Relaxed structures from a DFT study of the gas-phase insertion TaF5 + SiF2 → Ta(SiF3)F4

They can include metastable forms and fragments. Learned potentials proposed many of the starting structures.

A free molecule (7 F, 1 Si and 1 Ta atoms, singlet), relaxed in ωB97X-D3(BJ):
9
pbc="F F F"
Ta 0.072 -0.605 1.076
F 0.869 -1.859 -0.069
F -0.758 0.91 1.796
F 1.626 -0.343 2.042
F -1.354 -1.712 1.475
F -0.911 -0.157 -2.251
Si -0.097 0.703 -1.195
F -0.806 2.116 -1.099
F 1.36 0.946 -1.774

The reactants' complex (7 F, 1 Si and 1 Ta atoms, singlet), relaxed in ωB97X-D3(BJ):
9
pbc="F F F"
Ta -0.661 -0.11 0.623
F 1.234 -0.759 0.037
F -2.349 0.627 0.648
F -1.22 -1.72 -0.158
F 0.206 1.486 1.05
F -0.515 -0.817 2.318
F -0.282 0.438 -1.351
Si 1.42 -0.258 -1.765
F 2.167 1.113 -1.402
